Relaxed crystal structures

Cs2Pb2Sn2O7 (P-3m1), relaxed in r2SCAN+rVV10:
{"group": "P-3m1", "cell": {"a": 6.204, "c": 8.666}, "sites": [["Cs", "2d", "1/3", "2/3", 0.4084], ["Pb", "2d", "1/3", "2/3", 0.8629], ["Sn", "2c", 0, 0, 0.2251], ["O", "1a", 0, 0, 0], ["O", "6i", 0.1723, 0.8277, 0.7069]]}

Cs2SnO3 (Cmcm), relaxed in r2SCAN+rVV10:
{"group": "Cmcm", "cell": {"a": 11.175, "b": 7.728, "c": 5.803}, "sites": [["Cs", "8g", 0.3382, 0.1461, 0.25], ["Sn", "4c", 0, 0.0836, 0.25], ["O", "4c", 0, 0.3351, 0.25], ["O", "8e", 0.119, 0, 0]]}

CsSnH2F3 (C2/m), relaxed in r2SCAN+rVV10:
{"group": "C2/m", "cell": {"a": 8.361, "b": 4.32, "c": 6.817, "beta": 103.04}, "sites": [["Cs", "2d", 0, 0.5, 0.5], ["Sn", "2a", 0, 0, 0], ["F", "2b", 0, 0.5, 0], ["F", "4i", 0.1488, 0, 0.2876], ["H", "4i", 0.1654, 0, -0.1053]]}

Cs3Sn2H4F7 (C2/m), relaxed in r2SCAN+rVV10:
{"group": "C2/m", "cell": {"a": 7.967, "b": 18.298, "c": 6.421, "beta": 129.57}, "sites": [["Cs", "2c", 0, 0, 0.5], ["Cs", "4h", 0, 0.256, 0.5], ["Sn", "4g", 0, 0.1202, 0], ["F", "2a", 0, 0, 0], ["F", "4g", 0, 0.2321, 0], ["F", "8j", 0.1858, 0.126, 0.4144], ["H", "8j", 0.2297, 0.1128, 0.0321]]}

Cs2SnH2F4 (C2/m), relaxed in r2SCAN+rVV10:
{"group": "C2/m", "cell": {"a": 7.954, "b": 4.318, "c": 10.591, "beta": 110.84}, "sites": [["Cs", "4i", 0.0907, 0.5, 0.3397], ["Sn", "2a", 0, 0, 0], ["F", "2b", 0, 0.5, 0], ["F", "2c", 0, 0, 0.5], ["F", "4i", 0.2025, 0, 0.1895], ["H", "4i", 0.1511, 0, -0.0788]]}

CsSnH2(HF2)F2 (P-1), no spin, relaxed in r2SCAN+rVV10:
{"group": "P-1", "cell": {"a": 4.466, "b": 5.39, "c": 6.159, "alpha": 85.46, "beta": 93.54, "gamma": 111.83}, "sites": [["Cs", "1h", 0.5, 0.5, 0.5], ["Sn", "1a", 0, 0, 0], ["H", "1c", 0, 0.5, 0], ["H", "2i", 0.3835, 0.2046, -0.0541], ["F", "2i", -0.0595, 0.3385, 0.1383], ["F", "2i", 0.152, -0.1108, 0.2996]]}

Cs2SnH2F4 (C2/m), relaxed in r2SCAN+rVV10:
{"group": "C2/m", "cell": {"a": 10.62, "b": 6.48, "c": 4.814, "beta": 89.52}, "sites": [["Cs", "4i", 0.157, 0.5, -0.2974], ["Sn", "2a", 0, 0, 0], ["H", "4i", 0.1179, 0, -0.2468], ["F", "8j", 0.0954, 0.2322, 0.2102]]}

Cs2SnH2Cl4 (C2/m), relaxed in r2SCAN:
{"group": "C2/m", "cell": {"a": 12.149, "b": 7.678, "c": 5.787, "beta": 91.58}, "sites": [["Cs", "4i", 0.1463, 0.5, -0.2688], ["Sn", "2a", 0, 0, 0], ["H", "4i", 0.0984, 0, -0.2011], ["Cl", "8j", 0.1068, 0.2413, 0.2274]]}

Cs2SnH2Br4 (C2/m), relaxed in r2SCAN:
{"group": "C2/m", "cell": {"a": 12.64, "b": 8.087, "c": 6.055, "beta": 92.17}, "sites": [["Cs", "4i", 0.1435, 0.5, -0.2621], ["Sn", "2a", 0, 0, 0], ["H", "4i", 0.0933, 0, -0.1923], ["Br", "8j", 0.1105, 0.2432, 0.2323]]}

Cs2SnH2Cl4 (C2/m), relaxed in r2SCAN+rVV10:
{"group": "C2/m", "cell": {"a": 11.873, "b": 7.619, "c": 5.68, "beta": 90.42}, "sites": [["Cs", "4i", 0.1462, 0.5, -0.27], ["Sn", "2a", 0, 0, 0], ["H", "4i", 0.1026, 0, -0.206], ["Cl", "8j", 0.1073, 0.2423, 0.2304]]}
